Relaxed structures from a DFT study of O on Se's site beside a vacancy of Se in the same plane in free-standing monolayer 2H-MoSe2

They can include metastable forms and reference structures, such as a clean host or a free molecule. Learned potentials proposed many of the starting structures, and made any amorphous part.

A slab (Mo36OSe70, charge +2), relaxed in HSE06:
107
Lattice="19.6876 0 0 -9.8438 17.05 0 0 0 19" pbc="T T F"
Se -0.022 1.875 7.666
Se -1.655 4.709 7.804
Se 3.283 1.911 7.913
Se 16.443 1.903 7.894
Se 1.636 4.748 7.869
Se 14.766 4.761 7.93
Se -3.299 7.553 7.915
Se 0.012 7.563 7.895
Se -8.211 16.085 7.922
Se 8.21 16.101 7.937
Se 6.566 1.905 7.993
Se 9.845 1.906 8.013
Se 13.145 1.913 7.991
Se 4.91 4.748 7.996
Se 8.199 4.747 8.028
Se 11.486 4.74 8.016
Se 3.288 7.564 7.998
Se 6.563 7.573 8.032
Se 9.833 7.574 8.032
Se 13.112 7.577 8.001
Se -4.933 10.407 7.991
Se -1.637 10.424 7.968
Se 1.654 10.406 7.994
Se 4.921 10.408 8.024
Se 8.199 10.413 8.029
Se 11.48 10.409 8.013
Se 9.832 13.243 7.992
Se -6.567 13.257 7.988
Se -3.276 13.258 7.985
Se 0.006 13.263 7.994
Se 3.292 13.261 8.012
Se 6.573 13.252 8.012
Se -4.916 16.099 7.962
Se -1.631 16.114 7.998
Se 1.654 16.108 8.006
Se 4.928 16.101 7.978
Mo -1.511 2.837 9.444
Mo 0.013 0.11 9.501
Mo 1.503 2.796 9.455
Mo -3.206 5.637 9.508
Mo -0.068 5.621 9.467
Mo 3.252 0.022 9.571
Mo 6.544 0.003 9.634
Mo 13.158 0.022 9.639
Mo 16.436 0.027 9.595
Mo 4.889 2.84 9.623
Mo 14.853 2.873 9.585
Mo 3.22 5.655 9.621
Mo 13.156 5.687 9.642
Mo -4.899 8.494 9.63
Mo -1.639 8.473 9.57
Mo 1.613 8.481 9.623
Mo -3.286 11.353 9.629
Mo 0.008 11.352 9.632
Mo -4.921 14.213 9.63
Mo -1.641 14.212 9.643
Mo 8.222 14.248 9.639
Mo 11.46 14.223 9.62
Mo 9.857 0.006 9.656
Mo 8.194 2.85 9.665
Mo 11.502 2.843 9.66
Mo 6.537 5.672 9.676
Mo 9.853 5.678 9.682
Mo 4.911 8.507 9.674
Mo 8.198 8.527 9.688
Mo 11.485 8.519 9.671
Mo -6.564 11.371 9.652
Mo 3.278 11.363 9.664
Mo 6.558 11.364 9.677
Mo 9.85 11.366 9.669
Mo 1.643 14.206 9.655
Mo 4.946 14.222 9.653
O -0.033 1.933 10.463
Se 3.141 1.922 11.199
Se 16.596 2 11.183
Se 1.426 4.613 11.179
Se 14.902 4.739 11.235
Se -0.059 7.446 11.203
Se -3.215 7.476 11.223
Se -8.254 16.189 11.219
Se 8.272 16.212 11.234
Se 6.521 1.893 11.292
Se 9.851 1.898 11.311
Se 13.207 1.931 11.272
Se 4.849 4.711 11.292
Se 8.192 4.732 11.328
Se 11.526 4.731 11.314
Se 3.232 7.531 11.293
Se 6.546 7.564 11.334
Se 9.849 7.573 11.334
Se 13.156 7.568 11.303
Se -4.91 10.395 11.286
Se -1.64 10.362 11.253
Se 1.623 10.377 11.289
Se 4.906 10.412 11.325
Se 8.206 10.429 11.333
Se 11.498 10.423 11.319
Se -0.007 13.247 11.295
Se -6.574 13.29 11.283
Se -3.285 13.252 11.285
Se 3.292 13.272 11.307
Se 6.588 13.291 11.306
Se 9.849 13.29 11.298
Se -4.969 16.124 11.262
Se -1.651 16.11 11.292
Se 1.668 16.113 11.298
Se 4.969 16.145 11.283

A slab (Mo36OSe70, charge -1, net moment 1 μB), relaxed in r2SCAN+rVV10:
107
Lattice="19.822 0 0 -9.911 17.1663 0 0 0 19" pbc="T T F"
Se 0.032 1.863 7.628
Se -1.654 4.734 7.787
Se 3.309 1.921 7.933
Se 16.514 1.898 7.865
Se 1.631 4.766 7.908
Se -3.314 7.616 7.94
Se 0.012 7.648 7.908
Se -8.259 16.185 7.932
Se 8.263 16.19 7.937
Se 6.607 1.92 8.026
Se 9.915 1.919 8.045
Se 13.226 1.92 8.012
Se 4.94 4.779 8.024
Se 11.566 4.773 8.042
Se 14.884 4.788 7.958
Se 3.299 7.611 8.027
Se 13.209 7.623 8.027
Se -4.96 10.483 8.014
Se -1.651 10.514 7.986
Se 1.661 10.493 8.02
Se 11.559 10.477 8.043
Se -6.607 13.339 8.01
Se 6.606 13.34 8.031
Se 9.906 13.328 8.011
Se -3.301 13.359 8.012
Se 0.009 13.365 8.023
Se 3.31 13.35 8.039
Se -4.942 16.212 7.987
Se -1.643 16.225 8.028
Se 1.659 16.222 8.032
Se 4.955 16.209 7.997
Se 8.253 4.774 8.063
Se 6.599 7.622 8.065
Se 9.905 7.622 8.065
Se 4.954 10.478 8.055
Se 8.252 10.475 8.059
Mo -1.546 2.798 9.376
Mo 0 0.111 9.489
Mo 1.516 2.791 9.478
Mo -3.176 5.685 9.53
Mo -0.121 5.723 9.484
Mo 3.278 0.014 9.595
Mo 16.556 0.042 9.592
Mo 14.947 2.883 9.606
Mo 3.236 5.682 9.65
Mo -1.648 8.562 9.592
Mo 1.622 8.557 9.648
Mo 11.551 14.318 9.643
Mo 6.594 0.006 9.67
Mo 9.918 0.008 9.691
Mo 13.243 0.014 9.669
Mo 4.913 2.862 9.654
Mo 8.251 2.86 9.703
Mo 11.587 2.866 9.69
Mo 6.58 5.711 9.712
Mo 9.919 5.715 9.717
Mo 13.253 5.716 9.669
Mo -4.934 8.557 9.654
Mo 4.932 8.565 9.708
Mo 8.253 8.574 9.724
Mo 11.572 8.575 9.705
Mo -6.603 11.441 9.681
Mo -3.302 11.442 9.659
Mo -0.001 11.443 9.665
Mo 3.298 11.44 9.696
Mo 6.605 11.445 9.708
Mo 9.911 11.443 9.698
Mo -4.963 14.314 9.66
Mo -1.652 14.311 9.676
Mo 1.658 14.314 9.688
Mo 4.97 14.322 9.681
Mo 8.274 14.326 9.653
O -0.036 1.92 10.461
Se 3.151 1.929 11.231
Se 16.724 2.029 11.206
Se 1.401 4.656 11.188
Se -8.329 16.307 11.233
Se 8.326 16.328 11.237
Se 6.557 1.908 11.331
Se 9.926 1.912 11.349
Se 13.306 1.939 11.302
Se 4.873 4.743 11.332
Se 15.036 4.769 11.255
Se -3.219 7.529 11.258
Se -0.077 7.52 11.252
Se 3.236 7.575 11.324
Se 13.259 7.611 11.335
Se -1.654 10.448 11.29
Se -4.933 10.465 11.32
Se 1.626 10.455 11.325
Se -0.003 13.346 11.331
Se -6.62 13.376 11.317
Se -3.314 13.352 11.319
Se 3.314 13.364 11.342
Se 6.63 13.39 11.337
Se 9.916 13.386 11.324
Se -5.006 16.239 11.296
Se -1.664 16.219 11.333
Se 1.679 16.23 11.337
Se 5.024 16.268 11.302
Se 8.246 4.76 11.366
Se 11.614 4.764 11.351
Se 6.581 7.615 11.372
Se 9.922 7.623 11.372
Se 4.94 10.484 11.36
Se 8.26 10.498 11.367
Se 11.576 10.494 11.352

A slab (Mo36OSe70, charge -1, net moment 1 μB), relaxed in HSE06:
107
Lattice="19.6876 0 0 -9.8438 17.05 0 0 0 19" pbc="T T F"
Se 0.031 1.853 7.644
Se -1.64 4.706 7.809
Se 3.286 1.906 7.941
Se 16.398 1.882 7.87
Se 1.635 4.726 7.902
Se -3.291 7.567 7.942
Se 0.015 7.61 7.903
Se -8.203 16.078 7.939
Se 8.207 16.082 7.944
Se 6.564 1.905 8.027
Se 9.847 1.904 8.045
Se 13.134 1.904 8.015
Se 4.915 4.744 8.02
Se 11.486 4.74 8.041
Se 14.775 4.751 7.955
Se 3.28 7.562 8.024
Se 13.119 7.572 8.028
Se -4.926 10.414 8.016
Se -1.64 10.443 7.991
Se 1.651 10.426 8.019
Se 11.481 10.407 8.043
Se 9.84 13.239 8.013
Se -6.563 13.251 8.014
Se -3.278 13.269 8.016
Se 0.008 13.274 8.026
Se 3.287 13.261 8.04
Se 6.563 13.251 8.032
Se -4.909 16.101 7.991
Se -1.633 16.113 8.031
Se 1.646 16.111 8.034
Se 4.92 16.097 8
Se 8.2 4.74 8.06
Se 6.557 7.572 8.061
Se 9.839 7.571 8.062
Se 4.922 10.409 8.053
Se 8.198 10.405 8.057
Mo -1.548 2.771 9.385
Mo 0.001 0.109 9.492
Mo 1.509 2.776 9.482
Mo -3.181 5.644 9.525
Mo -0.084 5.694 9.47
Mo 3.258 0.012 9.596
Mo 16.44 0.038 9.592
Mo 4.884 2.845 9.647
Mo 14.841 2.863 9.604
Mo 3.225 5.643 9.638
Mo -4.902 8.501 9.648
Mo -1.637 8.503 9.59
Mo 1.614 8.504 9.639
Mo 8.219 14.228 9.649
Mo 11.472 14.221 9.64
Mo 6.55 0.005 9.666
Mo 9.85 0.007 9.686
Mo 13.15 0.011 9.665
Mo 8.196 2.841 9.695
Mo 11.506 2.847 9.683
Mo 6.54 5.674 9.701
Mo 9.852 5.678 9.708
Mo 13.161 5.676 9.662
Mo 4.903 8.509 9.697
Mo 8.198 8.517 9.713
Mo 11.493 8.517 9.697
Mo -6.559 11.363 9.676
Mo -3.281 11.365 9.655
Mo 0 11.366 9.659
Mo 3.278 11.363 9.688
Mo 6.562 11.368 9.699
Mo 9.845 11.366 9.691
Mo -4.929 14.217 9.657
Mo -1.641 14.213 9.672
Mo 1.647 14.216 9.683
Mo 4.936 14.223 9.675
O -0.039 1.91 10.455
Se 3.137 1.916 11.222
Se 16.593 2.003 11.205
Se 1.415 4.634 11.179
Se 14.921 4.732 11.249
Se -3.203 7.48 11.244
Se -0.067 7.474 11.237
Se -8.271 16.193 11.226
Se 8.268 16.214 11.229
Se 6.515 1.896 11.317
Se 9.858 1.899 11.336
Se 13.21 1.923 11.29
Se 4.847 4.714 11.316
Se 8.192 4.729 11.35
Se 11.532 4.733 11.336
Se 3.22 7.526 11.305
Se 13.167 7.56 11.32
Se -4.901 10.394 11.308
Se -1.642 10.378 11.278
Se 1.618 10.386 11.311
Se 4.909 10.412 11.344
Se 11.497 10.423 11.338
Se -6.576 13.285 11.305
Se -3.291 13.26 11.309
Se -0.002 13.255 11.32
Se 3.292 13.272 11.329
Se 6.586 13.297 11.323
Se 9.848 13.294 11.312
Se -4.969 16.127 11.287
Se -1.652 16.109 11.321
Se 1.666 16.118 11.326
Se 4.986 16.154 11.292
Se 6.539 7.565 11.355
Se 9.855 7.572 11.356
Se 8.205 10.426 11.351

A slab (Mo36OSe70, charge -2, net moment 2 μB), relaxed in r2SCAN+rVV10:
107
Lattice="19.822 0 0 -9.911 17.1663 0 0 0 19" pbc="T T F"
Se 0.039 1.87 7.63
Se -1.664 4.756 7.789
Se 3.325 1.91 7.931
Se 16.512 1.911 7.88
Se 1.664 4.751 7.884
Se 14.837 4.763 7.929
Se -3.313 7.644 7.925
Se 0.007 7.658 7.909
Se -8.256 16.188 7.937
Se 8.266 16.203 7.949
Se 6.615 1.912 8.025
Se 9.911 1.911 8.046
Se 13.213 1.908 8.012
Se 4.952 4.772 8.019
Se 11.551 4.766 8.037
Se 3.3 7.611 8.025
Se 13.204 7.624 8.018
Se -4.959 10.492 8.011
Se -1.649 10.516 7.991
Se 1.66 10.495 8.025
Se 11.557 10.483 8.042
Se -6.605 13.343 8.013
Se 6.606 13.348 8.04
Se 9.906 13.335 8.016
Se -3.297 13.359 8.018
Se 0.01 13.364 8.032
Se 3.31 13.353 8.05
Se -4.934 16.206 7.988
Se -1.641 16.219 8.034
Se 1.655 16.216 8.04
Se 4.955 16.215 8.008
Se 8.252 4.769 8.061
Se 6.599 7.622 8.064
Se 9.9 7.623 8.062
Se 4.953 10.481 8.06
Se 8.25 10.481 8.062
Mo -1.518 2.818 9.376
Mo 0.012 0.123 9.494
Mo 1.538 2.789 9.476
Mo -3.261 5.684 9.489
Mo -0.056 5.689 9.462
Mo 3.29 0.008 9.596
Mo 16.556 0.053 9.599
Mo 14.918 2.878 9.607
Mo 3.248 5.671 9.642
Mo -4.939 8.565 9.642
Mo -1.649 8.57 9.596
Mo 1.625 8.556 9.645
Mo -8.268 14.319 9.646
Mo 6.599 0.002 9.673
Mo 9.916 0.004 9.698
Mo 13.233 0.011 9.677
Mo 4.927 2.856 9.652
Mo 8.252 2.855 9.704
Mo 11.577 2.86 9.689
Mo 6.584 5.709 9.71
Mo 9.913 5.715 9.714
Mo 13.237 5.71 9.657
Mo 4.934 8.564 9.707
Mo 8.251 8.576 9.722
Mo 11.568 8.577 9.698
Mo -6.603 11.444 9.681
Mo -3.301 11.446 9.662
Mo -0.003 11.445 9.671
Mo 3.298 11.44 9.703
Mo 6.605 11.45 9.712
Mo 9.911 11.449 9.699
Mo -4.958 14.314 9.664
Mo -1.651 14.309 9.684
Mo 1.656 14.312 9.698
Mo 4.97 14.327 9.691
Mo 8.278 14.333 9.659
O -0.008 1.928 10.472
Se 3.167 1.924 11.228
Se 16.729 2.055 11.198
Se 1.424 4.642 11.196
Se -3.237 7.516 11.236
Se -0.068 7.495 11.233
Se -8.321 16.309 11.235
Se 8.33 16.341 11.238
Se 6.563 1.904 11.333
Se 13.291 1.935 11.307
Se 4.879 4.738 11.328
Se 11.607 4.763 11.346
Se 15.009 4.768 11.255
Se 3.237 7.568 11.317
Se 13.258 7.609 11.32
Se -1.656 10.446 11.295
Se 1.624 10.45 11.329
Se -4.935 10.462 11.318
Se 11.576 10.494 11.349
Se -3.313 13.349 11.326
Se -0.003 13.344 11.341
Se -6.618 13.376 11.319
Se 6.633 13.395 11.342
Se 9.918 13.39 11.327
Se -5 16.235 11.301
Se -1.664 16.216 11.34
Se 1.674 16.227 11.347
Se 5.023 16.277 11.309
Se 9.923 1.91 11.354
Se 8.246 4.757 11.365
Se 6.581 7.614 11.37
Se 9.922 7.624 11.368
Se 4.941 10.481 11.363
Se 8.26 10.499 11.367
Se 3.315 13.363 11.35

A slab (Mo36OSe70, charge -2), relaxed in r2SCAN+rVV10:
107
Lattice="19.822 0 0 -9.911 17.1663 0 0 0 19" pbc="T T F"
Se 0.052 1.832 7.613
Se -1.658 4.727 7.766
Se 3.315 1.92 7.926
Se 16.523 1.885 7.858
Se -3.311 7.636 7.946
Se 0.009 7.662 7.916
Se -8.251 16.169 7.927
Se 8.26 16.172 7.933
Se 6.607 1.924 8.038
Se 13.237 1.921 8.018
Se 1.575 4.777 7.953
Se 4.918 4.78 8.043
Se 14.902 4.792 7.975
Se 13.216 7.619 8.037
Se -4.955 10.486 8.021
Se -1.647 10.533 7.987
Se 1.658 10.493 8.038
Se -6.602 13.334 8.015
Se 6.599 13.331 8.043
Se 9.905 13.316 8.017
Se -3.297 13.368 8.017
Se 0.013 13.373 8.034
Se -4.938 16.212 7.99
Se -1.64 16.23 8.036
Se 1.662 16.226 8.044
Se 4.954 16.206 8.006
Se 9.919 1.922 8.057
Se 8.247 4.773 8.078
Se 11.569 4.769 8.051
Se 3.283 7.605 8.051
Se 6.589 7.617 8.086
Se 9.905 7.616 8.08
Se 4.946 10.47 8.074
Se 8.247 10.466 8.074
Se 11.56 10.47 8.054
Se 3.309 13.35 8.055
Mo -1.523 2.778 9.331
Mo 0.003 0.092 9.476
Mo 1.511 2.747 9.472
Mo -3.128 5.722 9.538
Mo -0.225 5.783 9.516
Mo 3.281 0.014 9.593
Mo 16.555 0.042 9.59
Mo 14.966 2.869 9.609
Mo -1.64 8.593 9.599
Mo 11.554 14.307 9.644
Mo 6.595 0.006 9.677
Mo 9.92 0.011 9.702
Mo 13.247 0.016 9.679
Mo 4.906 2.857 9.665
Mo 8.253 2.859 9.715
Mo 11.595 2.864 9.7
Mo 3.213 5.68 9.669
Mo 6.57 5.705 9.728
Mo 9.919 5.708 9.73
Mo 13.254 5.714 9.675
Mo -4.93 8.563 9.661
Mo 1.61 8.561 9.669
Mo 4.921 8.56 9.729
Mo 8.251 8.567 9.739
Mo 11.577 8.569 9.716
Mo -6.599 11.439 9.688
Mo 3.295 11.442 9.714
Mo 6.601 11.439 9.723
Mo 9.912 11.436 9.707
Mo -3.299 11.455 9.665
Mo -0.004 11.454 9.677
Mo -4.96 14.316 9.664
Mo -1.651 14.318 9.684
Mo 1.66 14.319 9.701
Mo 4.969 14.323 9.695
Mo 8.272 14.314 9.657
O -0.032 1.88 10.456
Se 3.146 1.922 11.238
Se 16.772 2.05 11.2
Se 1.339 4.642 11.169
Se 15.066 4.776 11.245
Se -8.326 16.299 11.229
Se 8.326 16.322 11.231
Se 6.555 1.908 11.339
Se 13.324 1.943 11.309
Se 4.855 4.736 11.345
Se -3.205 7.552 11.276
Se -0.101 7.551 11.298
Se 3.219 7.568 11.345
Se 13.269 7.605 11.344
Se -4.929 10.469 11.326
Se -1.656 10.467 11.301
Se 1.619 10.463 11.342
Se -6.618 13.375 11.32
Se -3.314 13.36 11.326
Se -0.003 13.356 11.343
Se 6.63 13.388 11.347
Se 9.917 13.382 11.328
Se -5.01 16.24 11.298
Se -1.664 16.224 11.342
Se 1.684 16.237 11.348
Se 5.03 16.277 11.314
Se 9.932 1.914 11.36
Se 8.243 4.756 11.379
Se 11.621 4.759 11.362
Se 6.576 7.609 11.387
Se 9.926 7.617 11.383
Se 4.935 10.481 11.377
Se 8.26 10.493 11.378
Se 11.581 10.49 11.359
Se 3.314 13.369 11.357

A slab (Mo36OSe70, charge -2, net moment 2 μB), relaxed in HSE06:
107
Lattice="19.6876 0 0 -9.8438 17.05 0 0 0 19" pbc="T T F"
Se 0.042 1.856 7.639
Se -1.649 4.728 7.793
Se 3.305 1.896 7.94
Se 16.395 1.895 7.882
Se 1.661 4.715 7.889
Se 14.734 4.73 7.932
Se -3.29 7.6 7.928
Se 0.008 7.615 7.913
Se -8.197 16.079 7.943
Se 6.571 1.899 8.032
Se 13.121 1.894 8.016
Se 4.923 4.74 8.025
Se 11.472 4.734 8.041
Se 3.28 7.56 8.031
Se 13.114 7.574 8.024
Se -4.925 10.425 8.017
Se -1.636 10.45 7.997
Se 1.65 10.428 8.03
Se 11.48 10.412 8.048
Se 9.84 13.243 8.02
Se -6.56 13.254 8.02
Se -3.274 13.271 8.025
Se 0.01 13.275 8.039
Se 6.562 13.257 8.043
Se -4.9 16.097 7.996
Se -1.629 16.11 8.041
Se 1.644 16.107 8.045
Se 4.92 16.104 8.011
Se 8.211 16.092 7.952
Se 9.843 1.898 8.052
Se 8.198 4.737 8.066
Se 6.556 7.572 8.069
Se 9.834 7.572 8.066
Se 4.92 10.411 8.065
Se 8.195 10.409 8.066
Se 3.288 13.264 8.054
Mo -1.514 2.796 9.371
Mo 0.012 0.118 9.493
Mo 1.532 2.769 9.478
Mo -3.242 5.651 9.482
Mo -0.045 5.653 9.457
Mo 3.269 0.007 9.598
Mo 16.443 0.048 9.596
Mo 14.813 2.855 9.604
Mo 3.233 5.633 9.64
Mo -4.906 8.511 9.639
Mo -1.638 8.519 9.595
Mo 1.617 8.503 9.643
Mo 11.474 14.222 9.644
Mo 6.555 0.002 9.674
Mo 9.849 0.004 9.697
Mo 13.144 0.011 9.674
Mo 4.896 2.839 9.651
Mo 8.196 2.837 9.703
Mo 11.498 2.842 9.688
Mo 6.542 5.672 9.708
Mo 9.846 5.677 9.712
Mo 13.147 5.672 9.654
Mo 4.904 8.507 9.705
Mo 8.197 8.519 9.72
Mo 11.49 8.52 9.696
Mo -6.558 11.368 9.679
Mo -3.279 11.37 9.662
Mo -0.001 11.37 9.671
Mo 3.277 11.364 9.7
Mo 6.562 11.372 9.709
Mo 9.845 11.37 9.696
Mo -4.925 14.218 9.664
Mo -1.639 14.213 9.685
Mo 1.646 14.216 9.697
Mo 4.937 14.229 9.687
Mo 8.222 14.234 9.655
O -0.012 1.916 10.458
Se 3.149 1.911 11.223
Se 16.61 2.034 11.189
Se 1.423 4.613 11.189
Se 14.908 4.736 11.243
Se -0.065 7.448 11.221
Se -3.215 7.467 11.226
Se -8.266 16.196 11.228
Se 8.274 16.228 11.229
Se 6.519 1.893 11.326
Se 9.856 1.899 11.345
Se 13.2 1.922 11.299
Se 4.85 4.709 11.32
Se 11.53 4.733 11.336
Se 3.217 7.518 11.307
Se 13.169 7.558 11.31
Se -4.902 10.392 11.309
Se -1.643 10.378 11.288
Se 1.616 10.38 11.319
Se 11.498 10.423 11.339
Se -6.575 13.286 11.311
Se -3.29 13.26 11.319
Se -0.002 13.255 11.333
Se 3.294 13.274 11.341
Se 6.589 13.304 11.331
Se 9.85 13.298 11.317
Se -4.965 16.125 11.295
Se -1.651 16.107 11.333
Se 1.665 16.118 11.338
Se 4.991 16.166 11.299
Se 8.192 4.727 11.356
Se 6.539 7.564 11.361
Se 9.856 7.573 11.358
Se 4.909 10.411 11.352
Se 8.206 10.428 11.357

A slab (Mo36OSe70, charge -2), relaxed in HSE06:
107
Lattice="19.6876 0 0 -9.8438 17.05 0 0 0 19" pbc="T T F"
Se 0.059 1.817 7.624
Se -1.64 4.697 7.77
Se 3.291 1.907 7.933
Se 16.408 1.869 7.857
Se -3.288 7.583 7.944
Se 0.012 7.615 7.914
Se -8.193 16.058 7.93
Se 8.204 16.061 7.936
Se 6.562 1.912 8.041
Se 13.146 1.908 8.019
Se 1.565 4.744 7.959
Se 4.887 4.748 8.045
Se 14.803 4.761 7.972
Se 13.125 7.567 8.038
Se -4.922 10.414 8.021
Se 1.649 10.423 8.041
Se -1.635 10.468 7.986
Se -6.557 13.243 8.016
Se 6.554 13.239 8.046
Se 9.838 13.224 8.019
Se -3.274 13.279 8.018
Se 0.014 13.285 8.035
Se -4.903 16.103 7.992
Se -1.628 16.122 8.038
Se 1.651 16.117 8.045
Se 4.92 16.094 8.008
Se 9.851 1.91 8.059
Se 8.191 4.742 8.08
Se 11.49 4.738 8.053
Se 3.263 7.553 8.054
Se 6.545 7.566 8.088
Se 9.836 7.565 8.082
Se 4.913 10.399 8.077
Se 8.191 10.395 8.077
Se 11.481 10.398 8.055
Se 3.287 13.259 8.057
Mo -1.519 2.754 9.328
Mo 0.004 0.085 9.472
Mo 1.501 2.73 9.474
Mo -3.108 5.683 9.527
Mo -0.219 5.756 9.508
Mo 3.261 0.011 9.59
Mo 16.442 0.038 9.586
Mo 14.864 2.851 9.6
Mo -1.628 8.54 9.588
Mo 11.476 14.209 9.638
Mo 6.551 0.007 9.672
Mo 9.854 0.011 9.697
Mo 13.157 0.016 9.673
Mo 4.874 2.84 9.661
Mo 8.197 2.841 9.71
Mo 11.517 2.847 9.694
Mo 3.198 5.643 9.665
Mo 6.527 5.667 9.724
Mo 9.853 5.672 9.725
Mo 13.166 5.675 9.668
Mo -4.896 8.504 9.654
Mo 1.601 8.503 9.665
Mo 4.889 8.503 9.725
Mo 8.195 8.51 9.734
Mo 11.498 8.512 9.71
Mo -6.555 11.361 9.681
Mo -3.277 11.378 9.657
Mo -0.003 11.38 9.67
Mo 3.274 11.364 9.709
Mo 6.557 11.361 9.718
Mo 9.845 11.358 9.702
Mo -4.927 14.22 9.657
Mo -1.639 14.222 9.679
Mo 1.649 14.223 9.696
Mo 4.936 14.224 9.689
Mo 8.217 14.215 9.652
O -0.035 1.865 10.445
Se 3.127 1.908 11.228
Se 16.65 2.03 11.192
Se 1.337 4.617 11.157
Se 14.966 4.743 11.229
Se -8.269 16.185 11.217
Se 8.27 16.209 11.22
Se 6.511 1.895 11.327
Se 9.866 1.902 11.347
Se 13.235 1.931 11.294
Se 4.825 4.705 11.335
Se 11.544 4.729 11.348
Se -3.177 7.501 11.258
Se -0.104 7.506 11.286
Se 3.199 7.517 11.333
Se 13.18 7.553 11.329
Se -4.894 10.397 11.311
Se -1.645 10.397 11.285
Se 1.607 10.392 11.328
Se 11.503 10.419 11.346
Se -6.573 13.283 11.307
Se -3.291 13.269 11.312
Se -0.003 13.266 11.33
Se 3.292 13.279 11.345
Se 6.586 13.296 11.335
Se 9.851 13.29 11.315
Se -4.974 16.129 11.287
Se -1.652 16.114 11.329
Se 1.673 16.128 11.336
Se 4.996 16.166 11.301
Se 8.189 4.725 11.367
Se 6.532 7.558 11.376
Se 9.859 7.566 11.371
Se 4.902 10.41 11.366
Se 8.205 10.422 11.367

A slab (Mo36OSe70, charge -2), relaxed in HSE06:
107
Lattice="19.6876 0 0 -9.8438 17.05 0 0 0 19" pbc="T T F"
Se 0.043 1.861 7.643
Se -1.651 4.721 7.804
Se 3.303 1.9 7.943
Se 16.39 1.898 7.884
Se 1.666 4.718 7.887
Se 14.731 4.734 7.933
Se -3.293 7.598 7.921
Se 0.008 7.605 7.907
Se -8.197 16.082 7.942
Se 6.571 1.9 8.028
Se 9.843 1.899 8.048
Se 13.121 1.898 8.016
Se 4.926 4.74 8.021
Se 11.47 4.735 8.038
Se 3.282 7.558 8.026
Se 13.113 7.573 8.021
Se -4.926 10.423 8.011
Se -1.637 10.448 7.984
Se 1.649 10.422 8.022
Se 11.48 10.412 8.043
Se 9.841 13.245 8.016
Se -6.561 13.255 8.015
Se -3.275 13.271 8.017
Se 0.01 13.274 8.029
Se 3.287 13.262 8.046
Se 6.564 13.257 8.038
Se -4.901 16.098 7.993
Se -1.63 16.11 8.034
Se 1.644 16.108 8.039
Se 4.92 16.104 8.007
Se 8.212 16.096 7.951
Se 8.199 4.737 8.063
Se 6.558 7.571 8.064
Se 9.835 7.571 8.063
Se 4.921 10.41 8.058
Se 8.196 10.409 8.061
Mo -1.513 2.787 9.381
Mo 0.015 0.119 9.495
Mo 1.535 2.782 9.484
Mo -0.035 5.64 9.456
Mo -3.247 5.65 9.482
Mo 3.269 0.008 9.598
Mo 16.442 0.046 9.594
Mo 4.898 2.84 9.65
Mo 14.809 2.866 9.606
Mo 3.237 5.633 9.638
Mo -4.906 8.51 9.634
Mo -1.641 8.52 9.585
Mo 1.616 8.498 9.635
Mo -8.213 14.224 9.642
Mo 6.555 0.002 9.669
Mo 9.849 0.004 9.691
Mo 13.143 0.011 9.67
Mo 8.196 2.837 9.699
Mo 11.495 2.842 9.685
Mo 6.544 5.673 9.704
Mo 9.846 5.677 9.709
Mo 13.143 5.672 9.653
Mo 4.905 8.507 9.699
Mo 8.197 8.519 9.715
Mo 11.489 8.52 9.692
Mo -6.558 11.368 9.674
Mo -3.278 11.369 9.653
Mo -0.003 11.367 9.66
Mo 3.276 11.362 9.692
Mo 6.562 11.372 9.703
Mo 9.845 11.371 9.692
Mo -4.924 14.217 9.658
Mo -1.639 14.213 9.676
Mo 1.646 14.215 9.688
Mo 4.936 14.228 9.68
Mo 8.223 14.236 9.652
O -0.007 1.917 10.461
Se 3.153 1.913 11.223
Se 16.597 2.026 11.188
Se 1.435 4.618 11.197
Se 14.903 4.74 11.247
Se -0.072 7.442 11.212
Se -3.212 7.468 11.223
Se -8.263 16.196 11.228
Se 8.274 16.227 11.228
Se 6.521 1.892 11.323
Se 9.855 1.897 11.341
Se 13.197 1.922 11.296
Se 4.855 4.709 11.319
Se 11.526 4.732 11.335
Se 3.217 7.52 11.302
Se 13.168 7.56 11.307
Se -4.9 10.392 11.302
Se -1.643 10.377 11.279
Se 1.613 10.377 11.31
Se 4.908 10.412 11.345
Se 11.499 10.424 11.335
Se -6.573 13.285 11.306
Se -3.289 13.258 11.311
Se -0.002 13.252 11.324
Se 3.293 13.271 11.333
Se 6.588 13.303 11.325
Se 9.85 13.299 11.313
Se -4.963 16.124 11.291
Se -1.651 16.105 11.327
Se 1.664 16.116 11.332
Se 4.988 16.162 11.294
Se 8.193 4.727 11.353
Se 6.539 7.565 11.357
Se 9.856 7.574 11.355
Se 8.205 10.429 11.352
